Relaxed structures from a DFT study of the etch step *AlI + *I → AlI2(g) (the Al is an adatom, and takes I from the terrace) on Al(111) with 0.9 I per nm² on its terrace

They can include metastable forms and reference structures, such as a clean host or a free molecule. Learned potentials proposed many of the starting structures, and made any amorphous part.

A slab (Al65I2), relaxed in r2SCAN+rVV10 with the first 32 atoms held:
67
Lattice="11.281 0 0 -5.6405 9.7696 0 0 0 25" pbc="T T F"
Al 0 1.628 6
Al 2.82 1.628 6
Al 5.641 1.628 6
Al 8.461 1.628 6
Al -1.41 4.071 6
Al 1.41 4.071 6
Al 4.23 4.071 6
Al 7.051 4.071 6
Al -2.82 6.513 6
Al 0 6.513 6
Al 2.82 6.513 6
Al 5.641 6.513 6
Al -4.23 8.956 6
Al -1.41 8.956 6
Al 1.41 8.956 6
Al 4.23 8.956 6
Al 1.41 0.814 8.303
Al 4.23 0.814 8.303
Al 7.051 0.814 8.303
Al 9.871 0.814 8.303
Al 0 3.257 8.303
Al 2.82 3.257 8.303
Al 5.64 3.257 8.303
Al 8.461 3.257 8.303
Al -1.41 5.699 8.303
Al 1.41 5.699 8.303
Al 4.23 5.699 8.303
Al 7.051 5.699 8.303
Al -2.82 8.141 8.303
Al 0 8.141 8.303
Al 2.82 8.141 8.303
Al 5.641 8.141 8.303
Al 0.004 0.002 10.58
Al -1.406 2.443 10.57
Al 1.414 2.443 10.587
Al 7.045 2.449 10.559
Al 4.224 2.453 10.578
Al -2.819 4.892 10.578
Al 0.006 4.882 10.573
Al 5.634 4.896 10.588
Al -4.227 7.333 10.587
Al -1.407 7.345 10.575
Al 1.406 7.341 10.582
Al 4.234 7.329 10.589
Al -0.003 9.745 10.621
Al -2.809 9.764 10.581
Al 2.808 9.762 10.567
Al 2.82 4.885 10.667
Al 5.65 1.648 12.841
Al -0.017 6.477 12.836
Al -0.009 1.61 12.881
Al 2.826 1.603 12.898
Al 8.454 1.633 12.864
Al 1.337 4.009 12.926
Al 4.3 4.048 12.943
Al -1.431 4.057 12.877
Al 7.068 4.082 12.883
Al -2.813 6.517 12.883
Al 5.667 6.533 12.91
Al 2.827 6.605 12.9
Al -4.221 8.956 12.902
Al 4.238 8.976 12.887
Al -1.421 8.959 12.994
Al 1.415 8.983 12.981
Al 2.792 4.92 14.905
I 0.032 8.717 15.505
I 2.715 5.03 17.39

A slab (Al65I2), relaxed in r2SCAN+rVV10 with the first 32 atoms held:
67
Lattice="11.281 0 0 -5.6405 9.7696 0 0 0 25" pbc="T T F"
Al 0 1.628 6
Al 2.82 1.628 6
Al 5.641 1.628 6
Al 8.461 1.628 6
Al -1.41 4.071 6
Al 1.41 4.071 6
Al 4.23 4.071 6
Al 7.051 4.071 6
Al -2.82 6.513 6
Al 0 6.513 6
Al 2.82 6.513 6
Al 5.641 6.513 6
Al -4.23 8.956 6
Al -1.41 8.956 6
Al 1.41 8.956 6
Al 4.23 8.956 6
Al 1.41 0.814 8.303
Al 4.23 0.814 8.303
Al 7.051 0.814 8.303
Al 9.871 0.814 8.303
Al 0 3.257 8.303
Al 2.82 3.257 8.303
Al 5.64 3.257 8.303
Al 8.461 3.257 8.303
Al -1.41 5.699 8.303
Al 1.41 5.699 8.303
Al 4.23 5.699 8.303
Al 7.051 5.699 8.303
Al -2.82 8.141 8.303
Al 0 8.141 8.303
Al 2.82 8.141 8.303
Al 5.641 8.141 8.303
Al 0.008 0 10.577
Al 5.623 0.008 10.629
Al -1.409 2.447 10.577
Al 1.407 2.447 10.57
Al 4.246 2.433 10.569
Al 7.04 2.433 10.572
Al -2.814 4.882 10.577
Al 0.008 4.886 10.623
Al 2.812 4.889 10.626
Al 5.642 4.881 10.581
Al -4.225 7.329 10.583
Al -1.415 7.343 10.576
Al 1.419 7.314 10.607
Al 4.243 7.324 10.578
Al -2.805 9.762 10.57
Al 2.822 9.763 10.562
Al 2.797 1.633 12.815
Al -0.024 1.619 12.885
Al 8.456 1.616 12.87
Al 1.394 4.001 12.948
Al -1.418 4.069 12.909
Al 4.236 4.062 12.903
Al 7.052 4.059 12.886
Al -2.84 6.514 12.892
Al 5.677 6.508 12.89
Al -0.083 6.559 12.895
Al 2.929 6.551 12.935
Al 1.444 8.929 12.871
Al -4.227 8.962 12.883
Al 4.258 8.974 12.88
Al 5.65 1.63 12.994
Al -1.432 8.974 12.994
Al 1.403 5.772 14.902
I 4.869 0.445 15.52
I 1.299 5.847 17.384

A slab (Al65I2), relaxed in r2SCAN+rVV10 with the first 32 atoms held:
67
Lattice="11.281 0 0 -5.6405 9.7696 0 0 0 25" pbc="T T F"
Al 0 1.628 6
Al 2.82 1.628 6
Al 5.641 1.628 6
Al 8.461 1.628 6
Al -1.41 4.071 6
Al 1.41 4.071 6
Al 4.23 4.071 6
Al 7.051 4.071 6
Al -2.82 6.513 6
Al 0 6.513 6
Al 2.82 6.513 6
Al 5.641 6.513 6
Al -4.23 8.956 6
Al -1.41 8.956 6
Al 1.41 8.956 6
Al 4.23 8.956 6
Al 1.41 0.814 8.303
Al 4.23 0.814 8.303
Al 7.051 0.814 8.303
Al 9.871 0.814 8.303
Al 0 3.257 8.303
Al 2.82 3.257 8.303
Al 5.64 3.257 8.303
Al 8.461 3.257 8.303
Al -1.41 5.699 8.303
Al 1.41 5.699 8.303
Al 4.23 5.699 8.303
Al 7.051 5.699 8.303
Al -2.82 8.141 8.303
Al 0 8.141 8.303
Al 2.82 8.141 8.303
Al 5.641 8.141 8.303
Al 2.799 0.012 10.629
Al -1.412 2.445 10.554
Al 1.428 2.433 10.578
Al 4.218 2.439 10.586
Al 7.047 2.446 10.57
Al -2.824 4.89 10.576
Al 0.002 4.887 10.583
Al 5.641 4.886 10.585
Al -4.226 7.341 10.58
Al -1.408 7.328 10.57
Al 1.42 7.314 10.59
Al 4.235 7.317 10.595
Al -5.622 9.758 10.571
Al -0.001 9.764 10.565
Al 2.823 9.763 10.572
Al 2.825 4.883 10.67
Al -0.054 1.632 12.811
Al -1.381 8.942 12.845
Al 5.649 1.606 12.875
Al 8.443 1.631 12.871
Al 1.318 4.018 12.895
Al 4.313 4.031 12.928
Al -1.445 4.079 12.878
Al 7.065 4.076 12.879
Al -2.813 6.526 12.885
Al -0.015 6.519 12.907
Al 5.677 6.534 12.904
Al 2.829 6.583 12.949
Al 1.416 8.961 12.885
Al 4.242 8.967 12.879
Al 2.835 1.619 13.01
Al -4.225 8.947 12.999
Al 2.776 4.825 14.904
I 1.984 0.494 15.52
I 2.754 4.741 17.391

A molecule (AlI2, net moment 1 μB), relaxed in r2SCAN+rVV10:
3
AlI2
Al 0.038 0.169 -0.816
I -0.033 2.026 0.846
I -0.005 -2.196 -0.03

A slab (Al65I2), relaxed in r2SCAN+rVV10 with the first 32 atoms held:
67
Lattice="11.281 0 0 -5.6405 9.7696 0 0 0 25" pbc="T T F"
Al 0 1.628 6
Al 2.82 1.628 6
Al 5.641 1.628 6
Al 8.461 1.628 6
Al -1.41 4.071 6
Al 1.41 4.071 6
Al 4.23 4.071 6
Al 7.051 4.071 6
Al -2.82 6.513 6
Al 0 6.513 6
Al 2.82 6.513 6
Al 5.641 6.513 6
Al -4.23 8.956 6
Al -1.41 8.956 6
Al 1.41 8.956 6
Al 4.23 8.956 6
Al 1.41 0.814 8.303
Al 4.23 0.814 8.303
Al 7.051 0.814 8.303
Al 9.871 0.814 8.303
Al 0 3.257 8.303
Al 2.82 3.257 8.303
Al 5.64 3.257 8.303
Al 8.461 3.257 8.303
Al -1.41 5.699 8.303
Al 1.41 5.699 8.303
Al 4.23 5.699 8.303
Al 7.051 5.699 8.303
Al -2.82 8.141 8.303
Al 0 8.141 8.303
Al 2.82 8.141 8.303
Al 5.641 8.141 8.303
Al 5.634 0.016 10.577
Al 8.46 0 10.57
Al 1.419 2.444 10.595
Al 4.235 2.44 10.637
Al 7.034 2.44 10.576
Al 9.868 2.446 10.58
Al -2.807 4.885 10.578
Al 0.013 4.878 10.583
Al 2.823 4.877 10.595
Al 5.651 4.896 10.575
Al -4.227 7.325 10.582
Al -1.404 7.316 10.578
Al 1.405 7.329 10.58
Al 4.233 7.326 10.575
Al -5.638 9.768 10.575
Al -2.824 9.755 10.574
Al 2.762 1.533 12.893
Al -0.02 1.618 12.892
Al 8.455 1.628 12.874
Al -1.404 4.064 12.894
Al 1.399 4.078 12.914
Al 7.083 4.083 12.87
Al 4.285 4.167 12.894
Al -2.808 6.504 12.891
Al 0.008 6.511 12.893
Al 2.819 6.535 12.891
Al 5.658 6.541 12.894
Al -4.248 8.926 12.894
Al -1.409 8.92 12.871
Al 1.404 8.959 12.873
Al 4.224 8.958 12.886
Al 5.641 1.627 13.019
Al 3.454 2.887 15.011
I 5.532 1.686 16.071
I 1.842 3.82 16.711

A slab (Al65I2), relaxed in r2SCAN+rVV10 with the first 32 atoms held:
67
Lattice="11.281 0 0 -5.6405 9.7696 0 0 0 25" pbc="T T F"
Al 0 1.628 6
Al 2.82 1.628 6
Al 5.641 1.628 6
Al 8.461 1.628 6
Al -1.41 4.071 6
Al 1.41 4.071 6
Al 4.23 4.071 6
Al 7.051 4.071 6
Al -2.82 6.513 6
Al 0 6.513 6
Al 2.82 6.513 6
Al 5.641 6.513 6
Al -4.23 8.956 6
Al -1.41 8.956 6
Al 1.41 8.956 6
Al 4.23 8.956 6
Al 1.41 0.814 8.303
Al 4.23 0.814 8.303
Al 7.051 0.814 8.303
Al 9.871 0.814 8.303
Al 0 3.257 8.303
Al 2.82 3.257 8.303
Al 5.64 3.257 8.303
Al 8.461 3.257 8.303
Al -1.41 5.699 8.303
Al 1.41 5.699 8.303
Al 4.23 5.699 8.303
Al 7.051 5.699 8.303
Al -2.82 8.141 8.303
Al 0 8.141 8.303
Al 2.82 8.141 8.303
Al 5.641 8.141 8.303
Al 8.456 0.006 10.575
Al 1.415 2.439 10.574
Al 4.226 2.425 10.579
Al 7.045 2.446 10.57
Al 9.869 2.444 10.574
Al -0.008 4.886 10.576
Al 2.827 4.895 10.592
Al 5.635 4.887 10.622
Al 8.456 4.888 10.57
Al -4.218 7.339 10.579
Al -1.401 7.331 10.581
Al 1.427 7.317 10.583
Al 4.225 7.316 10.592
Al -5.635 9.767 10.574
Al -2.817 9.767 10.584
Al 0.001 9.759 10.581
Al -0.006 1.633 12.882
Al 2.807 1.6 12.895
Al 5.648 1.594 12.887
Al 8.456 1.634 12.89
Al 4.194 3.977 12.891
Al -1.418 4.073 12.89
Al 1.392 4.058 12.87
Al 7.054 4.067 12.899
Al -2.79 6.523 12.886
Al 0.003 6.506 12.882
Al 5.701 6.595 12.89
Al -1.4 8.949 12.899
Al -4.214 8.982 12.895
Al 1.419 8.956 12.883
Al 4.232 8.978 12.871
Al 2.815 6.515 13.014
Al 5.019 5.247 15.012
I 2.927 6.443 16.055
I 6.624 4.328 16.729

A slab (Al65I2), relaxed in r2SCAN+rVV10 with the first 32 atoms held:
67
Lattice="11.281 0 0 -5.6405 9.7696 0 0 0 25" pbc="T T F"
Al 0 1.628 6
Al 2.82 1.628 6
Al 5.641 1.628 6
Al 8.461 1.628 6
Al -1.41 4.071 6
Al 1.41 4.071 6
Al 4.23 4.071 6
Al 7.051 4.071 6
Al -2.82 6.513 6
Al 0 6.513 6
Al 2.82 6.513 6
Al 5.641 6.513 6
Al -4.23 8.956 6
Al -1.41 8.956 6
Al 1.41 8.956 6
Al 4.23 8.956 6
Al 1.41 0.814 8.303
Al 4.23 0.814 8.303
Al 7.051 0.814 8.303
Al 9.871 0.814 8.303
Al 0 3.257 8.303
Al 2.82 3.257 8.303
Al 5.64 3.257 8.303
Al 8.461 3.257 8.303
Al -1.41 5.699 8.303
Al 1.41 5.699 8.303
Al 4.23 5.699 8.303
Al 7.051 5.699 8.303
Al -2.82 8.141 8.303
Al 0 8.141 8.303
Al 2.82 8.141 8.303
Al 5.641 8.141 8.303
Al 5.641 0.02 10.583
Al -1.411 2.449 10.574
Al 1.41 2.448 10.573
Al 4.242 2.443 10.592
Al 7.039 2.444 10.592
Al -2.806 4.889 10.581
Al 0 4.89 10.584
Al 2.805 4.889 10.579
Al 5.642 4.882 10.625
Al -1.402 7.332 10.581
Al 1.402 7.332 10.581
Al 4.233 7.321 10.573
Al 7.05 7.322 10.574
Al -2.823 9.764 10.574
Al 2.823 9.765 10.574
Al 5.641 9.767 10.574
Al -0.001 1.62 12.879
Al 2.798 1.613 12.871
Al 8.481 1.614 12.872
Al -1.38 4.073 12.895
Al 1.38 4.072 12.895
Al 4.134 4.079 12.889
Al 7.149 4.081 12.891
Al -2.795 6.534 12.892
Al 0.001 6.524 12.901
Al 2.797 6.533 12.889
Al 5.641 6.513 12.909
Al -4.234 8.944 12.887
Al 4.234 8.945 12.888
Al -1.415 8.96 12.88
Al 1.416 8.96 12.88
Al 5.641 1.619 13.015
Al 5.641 4.147 15.018
I 5.641 1.741 16.063
I 5.64 5.996 16.734
